Relaxed structures from a DFT study of Bi on Si's site at the extrinsic stacking fault on (111) in SiC (F-43m)

They can include metastable forms and reference structures, such as a clean host or a free molecule. Learned potentials proposed many of the starting structures, and made any amorphous part.

A guest at one site (BiC120Si119, charge +1), relaxed in r2SCAN:
240
Lattice="9.2414 -5.3355 0 0 10.671 0 0 0 25.1666" pbc="T T T"
C 3.081 -0.235 1.791
C 1.336 2.786 1.791
C 4.825 2.786 1.791
C 7.668 -2.654 1.872
C 0.009 0.005 1.877
C 6.153 0.005 1.877
C 9.213 0.023 1.872
C 7.735 2.681 1.872
C 3.081 5.326 1.877
C 6.189 5.359 1.872
C 1.535 7.968 1.872
C 4.626 7.968 1.872
Si 6.161 -3.557 2.508
Si 9.17 -3.554 2.508
Si 4.655 -0.952 2.508
Si 7.693 -0.884 2.51
Bi 3.081 1.779 2.509
Si 6.233 1.781 2.508
Si 1.503 4.508 2.508
Si 4.659 4.508 2.508
Si 7.709 4.451 2.51
Si 0 7.114 2.508
Si 3.081 7.105 2.51
Si 1.506 9.719 2.508
C 6.161 -3.557 4.398
C 1.541 -0.888 4.396
C 4.62 -0.888 4.397
C 7.702 -0.889 4.397
C 0.002 1.779 4.396
C 6.16 1.779 4.397
C 1.541 4.446 4.396
C 4.62 4.446 4.396
C 7.701 4.447 4.397
C 0 7.114 4.398
C 3.081 7.115 4.397
C 3.081 1.779 4.651
Si 6.166 -1.781 5.036
Si 9.239 -1.777 5.035
Si 7.706 0.887 5.036
Si 6.164 3.559 5.035
Si 9.237 3.555 5.036
Si 1.54 6.231 5.036
Si 4.621 6.231 5.036
Si 7.697 6.222 5.036
Si 3.081 8.89 5.035
Si 1.502 0.868 5.094
Si 4.659 0.868 5.094
Si 3.081 3.602 5.094
C 3.081 -1.777 6.917
C 6.164 -1.778 6.918
C 7.703 0.888 6.918
C 0.001 3.557 6.917
C 6.16 3.557 6.917
C 9.24 3.557 6.918
C 1.542 6.227 6.918
C 4.62 6.227 6.918
C 7.7 6.223 6.918
C 1.525 0.881 6.955
C 4.636 0.881 6.955
C 3.081 3.575 6.955
Si 4.622 -2.666 7.551
Si 7.702 -2.669 7.551
Si 3.081 -0.005 7.565
Si 6.174 -0.007 7.569
Si 1.536 2.671 7.565
Si 4.626 2.671 7.565
Si 7.701 2.666 7.551
Si 0.003 5.336 7.551
Si 3.081 5.35 7.569
Si 6.159 5.336 7.551
Si 9.23 5.329 7.569
Si 1.539 8.005 7.551
C 4.622 -2.667 9.431
C 7.703 -2.669 9.431
C 3.081 -0.002 9.44
C 6.168 -0.003 9.443
C 1.539 2.669 9.44
C 4.623 2.669 9.44
C 7.701 2.667 9.431
C 0.002 5.335 9.431
C 3.081 5.343 9.443
C 6.16 5.335 9.431
C 9.236 5.332 9.443
C 1.54 8.005 9.431
Si 6.161 -3.557 10.067
Si 9.24 -3.558 10.072
Si 4.623 -0.89 10.072
Si 7.706 -0.892 10.072
Si 3.081 1.778 10.072
Si 6.163 1.777 10.072
Si 1.541 4.449 10.072
Si 4.621 4.449 10.072
Si 7.698 4.444 10.072
Si 0.001 7.114 10.067
Si 3.081 7.119 10.072
Si 1.539 9.781 10.072
C 6.161 -3.557 11.955
C 1.54 -0.89 11.957
C 4.622 -0.89 11.957
C 7.704 -0.891 11.958
C 0 1.778 11.957
C 3.081 1.778 11.957
C 6.162 1.778 11.957
C 1.541 4.447 11.957
C 4.621 4.447 11.957
C 7.7 4.445 11.958
C 0.001 7.114 11.955
C 3.081 7.116 11.958
Si 4.622 -2.668 12.582
Si 7.702 -2.669 12.582
Si 3.081 -0.001 12.582
Si 6.163 -0.001 12.582
Si 1.54 2.668 12.582
Si 4.622 2.668 12.582
Si 7.702 2.667 12.582
Si 0.001 5.336 12.582
Si 3.081 5.337 12.582
Si 6.161 5.336 12.582
Si 1.54 8.003 12.582
Si -0.001 10.67 12.582
C 4.621 -2.668 14.465
C 7.701 -2.668 14.465
C 0 0 14.464
C 3.081 0 14.464
C 6.162 0 14.464
C 1.54 2.668 14.464
C 4.621 2.668 14.464
C 7.702 2.667 14.465
C 0 5.336 14.465
C 3.081 5.336 14.464
C 6.161 5.336 14.465
C 1.54 8.003 14.465
Si 7.701 -4.446 15.095
Si 3.081 -1.779 15.094
Si 6.161 -1.779 15.095
Si 1.541 0.889 15.093
Si 4.621 0.889 15.093
Si 7.702 0.889 15.095
Si 0 3.557 15.094
Si 3.081 3.557 15.093
Si 6.161 3.557 15.094
Si 1.54 6.225 15.095
Si 4.621 6.225 15.095
Si 0 8.892 15.095
C 7.701 -4.446 16.985
C 3.081 -1.779 16.986
C 6.161 -1.779 16.985
C 1.541 0.889 16.984
C 4.62 0.889 16.984
C 7.701 0.889 16.985
C 0 3.557 16.986
C 3.081 3.556 16.984
C 6.161 3.557 16.986
C 1.54 6.225 16.985
C 4.621 6.225 16.985
C 0 8.892 16.985
Si 4.621 -2.668 17.606
Si 7.701 -2.668 17.606
Si 0.001 0 17.604
Si 3.081 0 17.605
Si 6.16 0 17.604
Si 1.54 2.668 17.605
Si 4.621 2.668 17.605
Si 7.702 2.668 17.606
Si 0 5.336 17.606
Si 3.081 5.334 17.604
Si 6.161 5.336 17.606
Si 1.54 8.003 17.606
C 4.621 -2.668 19.495
C 7.701 -2.667 19.495
C 0.002 0.001 19.491
C 3.08 0 19.493
C 6.159 0.001 19.491
C 1.54 2.668 19.493
C 4.621 2.668 19.493
C 7.702 2.668 19.495
C -0.001 5.336 19.495
C 3.08 5.333 19.491
C 6.162 5.336 19.495
C 1.54 8.003 19.495
Si 6.161 -3.557 20.117
Si 1.54 -0.889 20.113
Si 4.621 -0.889 20.113
Si 7.698 -0.887 20.112
Si 0 1.779 20.113
Si 3.08 1.779 20.113
Si 6.161 1.779 20.113
Si 1.54 4.446 20.113
Si 4.621 4.446 20.113
Si 7.705 4.448 20.112
Si 0 7.114 20.117
Si 3.08 7.11 20.112
C 6.161 -3.557 22.009
C 1.542 -0.89 22.005
C 4.619 -0.89 22.005
C 7.693 -0.884 22
C 0 1.781 22.005
C 3.08 1.779 22.006
C 6.161 1.781 22.005
C 1.539 4.445 22.005
C 4.622 4.445 22.005
C 7.709 4.451 22
C 0 7.114 22.009
C 3.08 7.105 22
Si 7.704 -4.444 22.627
Si 6.158 -1.777 22.627
Si 9.229 -1.771 22.611
Si 1.54 0.889 22.621
Si 4.621 0.889 22.621
Si 7.699 0.892 22.627
Si 3.08 3.558 22.621
Si 6.173 3.564 22.611
Si 1.539 6.222 22.627
Si 4.621 6.222 22.627
Si 0.003 8.894 22.627
Si 3.08 8.879 22.611
C 7.707 -4.44 24.522
C 6.153 -1.776 24.522
C 9.215 -1.763 24.494
C 1.542 0.891 24.524
C 4.619 0.891 24.524
C 7.696 0.895 24.522
C 3.08 3.555 24.524
C 6.187 3.573 24.494
C 1.538 6.217 24.522
C 4.623 6.217 24.522
C 0.008 8.895 24.522
C 3.08 8.863 24.494
Si 7.69 -2.662 25.142
Si 0 0 25.146
Si 3.08 -0.043 25.087
Si 6.161 0 25.147
Si 9.232 0.008 25.142
Si 1.503 2.69 25.087
Si 4.658 2.69 25.087
Si 7.712 2.673 25.142
Si 3.08 5.336 25.146
Si 6.171 5.343 25.142
Si 1.539 7.992 25.142
Si 4.622 7.992 25.142

A guest at one site (BiC120Si119, charge +1), relaxed in r2SCAN:
240
Lattice="9.2414 -5.3355 0 0 10.671 0 0 0 25.1666" pbc="T T T"
C 4.621 -2.668 1.882
C 7.702 -2.669 1.881
C 3.079 0 1.881
C 6.161 0 1.882
C 1.54 2.667 1.881
C 4.621 2.668 1.882
C 7.702 2.669 1.881
C 0 5.336 1.882
C 3.081 5.336 1.882
C 6.162 5.336 1.881
C 1.54 8.005 1.881
C 0 0 2.136
Si 6.159 -3.555 2.52
Si 4.626 -0.892 2.521
Si 7.701 -0.883 2.521
Si 3.083 1.78 2.52
Si 6.156 1.776 2.521
Si 4.616 4.444 2.521
Si 1.54 4.452 2.521
Si 0 7.112 2.52
Si 3.085 7.111 2.521
Si 1.579 -0.911 2.579
Si 0 1.823 2.579
Si 7.663 4.424 2.579
C 6.162 -3.557 4.401
C 1.556 -0.898 4.44
C 4.622 -0.891 4.403
C 7.702 -0.887 4.403
C 0 1.796 4.44
C 3.079 1.778 4.401
C 6.159 1.778 4.403
C 1.539 4.449 4.403
C 4.619 4.445 4.403
C 7.686 4.438 4.44
C 0 7.116 4.401
C 3.083 7.114 4.403
Si 6.163 -1.778 5.036
Si 4.62 0.887 5.036
Si 7.7 0.891 5.036
Si 3.078 3.557 5.036
Si 1.542 6.227 5.036
Si 4.622 6.223 5.036
Si 7.696 -4.443 5.05
Si 3.093 -1.785 5.054
Si 1.545 0.892 5.05
Si 0 3.571 5.054
Si 6.149 3.55 5.054
Si 0 8.887 5.05
C 7.7 -4.445 6.926
C 3.087 -1.782 6.929
C 6.162 -1.779 6.917
C 1.542 0.89 6.926
C 4.62 0.889 6.917
C 7.701 0.891 6.917
C 0 3.564 6.929
C 3.079 3.557 6.917
C 6.155 3.554 6.929
C 1.541 6.226 6.917
C 4.622 6.224 6.917
C 0 8.891 6.926
Si 6.161 0 7.547
Si 3.081 5.336 7.547
Si 4.625 -2.67 7.553
Si 7.701 -2.665 7.552
Si 0 0 7.553
Si 3.082 -0.001 7.552
Si 1.54 2.67 7.552
Si 4.617 2.666 7.553
Si 7.699 2.667 7.552
Si 0 5.34 7.553
Si 6.159 5.334 7.552
Si 1.542 8.002 7.552
C 4.623 -2.669 9.432
C 7.701 -2.667 9.432
C 0 0 9.432
C 3.081 0 9.432
C 6.161 0 9.429
C 1.54 2.669 9.432
C 4.618 2.667 9.432
C 7.701 2.668 9.432
C 0 5.338 9.432
C 3.081 5.336 9.429
C 6.16 5.335 9.432
C 1.541 8.003 9.432
Si 6.162 -3.557 10.065
Si 1.541 -0.889 10.064
Si 4.622 -0.89 10.063
Si 7.701 -0.888 10.063
Si 0 1.779 10.064
Si 3.08 1.778 10.065
Si 6.16 1.778 10.063
Si 1.54 4.448 10.063
Si 4.62 4.446 10.063
Si 7.701 4.446 10.064
Si 0 7.115 10.065
Si 3.082 7.114 10.063
C 6.161 -3.557 11.953
C 1.54 -0.889 11.952
C 4.621 -0.889 11.952
C 7.701 -0.889 11.952
C 0 1.779 11.952
C 3.08 1.779 11.953
C 6.161 1.778 11.952
C 1.54 4.447 11.952
C 4.62 4.446 11.952
C 7.701 4.446 11.952
C 0 7.115 11.953
C 3.081 7.114 11.952
Si 4.621 -2.668 12.575
Si 7.701 -2.667 12.575
Si 0 0 12.575
Si 3.081 0 12.575
Si 6.161 0 12.575
Si 1.54 2.668 12.575
Si 4.62 2.668 12.575
Si 7.701 2.668 12.575
Si 0 5.336 12.575
Si 3.081 5.336 12.575
Si 6.161 5.336 12.575
Si 1.54 8.003 12.575
C 4.621 -2.667 14.46
C 7.701 -2.667 14.46
C 0 0 14.46
C 3.081 0.001 14.46
C 6.161 0 14.46
C 1.541 2.668 14.46
C 4.621 2.668 14.46
C 7.701 2.668 14.46
C 0 5.336 14.46
C 3.081 5.336 14.46
C 6.161 5.336 14.46
C 1.54 8.003 14.46
Si 7.701 -4.446 15.087
Si 3.08 -1.778 15.086
Si 6.161 -1.778 15.088
Si 1.54 0.89 15.087
Si 4.621 0.889 15.088
Si 7.701 0.889 15.088
Si 0 3.557 15.086
Si 3.081 3.558 15.088
Si 6.162 3.558 15.086
Si 1.541 6.225 15.088
Si 4.621 6.225 15.088
Si 0 8.893 15.087
C 7.701 -4.446 16.98
C 3.079 -1.777 16.978
C 6.16 -1.778 16.981
C 1.54 0.889 16.98
C 4.621 0.89 16.981
C 7.701 0.889 16.981
C 0 3.555 16.978
C 3.081 3.558 16.981
C 6.163 3.558 16.978
C 1.54 6.224 16.981
C 4.62 6.225 16.981
C 0 8.893 16.98
Si 4.617 -2.665 17.596
Si 7.701 -2.668 17.598
Si 0 0 17.598
Si 3.081 0 17.598
Si 6.161 0 17.601
Si 1.54 2.668 17.598
Si 4.624 2.67 17.596
Si 7.701 2.668 17.598
Si 0 5.332 17.596
Si 3.081 5.336 17.601
Si 6.161 5.336 17.598
Si 1.54 8.004 17.598
C 4.612 -2.663 19.484
C 7.7 -2.669 19.489
C 0 0 19.49
C 3.08 0.002 19.489
C 6.161 0 19.493
C 1.542 2.667 19.489
C 4.629 2.673 19.484
C 7.703 2.667 19.489
C 0 5.326 19.484
C 3.081 5.336 19.493
C 6.161 5.338 19.489
C 1.538 8.003 19.489
Si 6.149 -3.55 20.095
Si 1.541 -0.889 20.106
Si 4.618 -0.887 20.111
Si 7.7 -0.892 20.111
Si 0 1.779 20.106
Si 3.093 1.786 20.095
Si 6.164 1.78 20.111
Si 1.541 4.443 20.111
Si 4.623 4.449 20.111
Si 7.701 4.446 20.106
Si 0 7.1 20.095
Si 3.077 7.115 20.111
C 6.135 -3.542 21.979
C 1.539 -0.888 22.009
C 4.615 -0.883 22.006
C 7.699 -0.897 22.006
C 0 1.777 22.009
C 3.107 1.794 21.979
C 6.169 1.781 22.006
C 1.542 4.439 22.006
C 7.703 4.448 22.009
C 4.626 4.452 22.006
C 0 7.084 21.979
C 3.073 7.116 22.006
Si 7.664 -4.424 22.571
Si 3.081 -1.778 22.631
Si 6.151 -1.771 22.626
Si 1.578 0.911 22.571
Si 4.632 0.894 22.626
Si 7.7 0.877 22.626
Si 0 3.557 22.631
Si 3.09 3.565 22.626
Si 6.161 3.557 22.631
Si 1.542 6.213 22.626
Si 4.61 6.23 22.626
Si 0 8.85 22.571
C 7.497 -4.328 24.442
C 1.744 1.007 24.442
C 0 8.657 24.442
C 3.072 -1.773 24.528
C 6.133 -1.756 24.523
C 4.654 0.903 24.523
C 7.696 0.854 24.523
C 0 3.548 24.528
C 3.109 3.58 24.523
C 6.169 3.562 24.528
C 1.546 6.189 24.523
C 4.587 6.238 24.523
Si 4.613 -2.663 25.161
Si 7.664 -2.606 25.159
Bi 0 0 25.16
Si 3.152 0.002 25.159
Si 6.161 0 25.159
Si 7.667 2.605 25.159
Si 1.578 2.729 25.159
Si 4.629 2.673 25.161
Si 0 5.327 25.161
Si 3.081 5.336 25.159
Si 6.089 5.338 25.159
Si 1.574 7.94 25.159
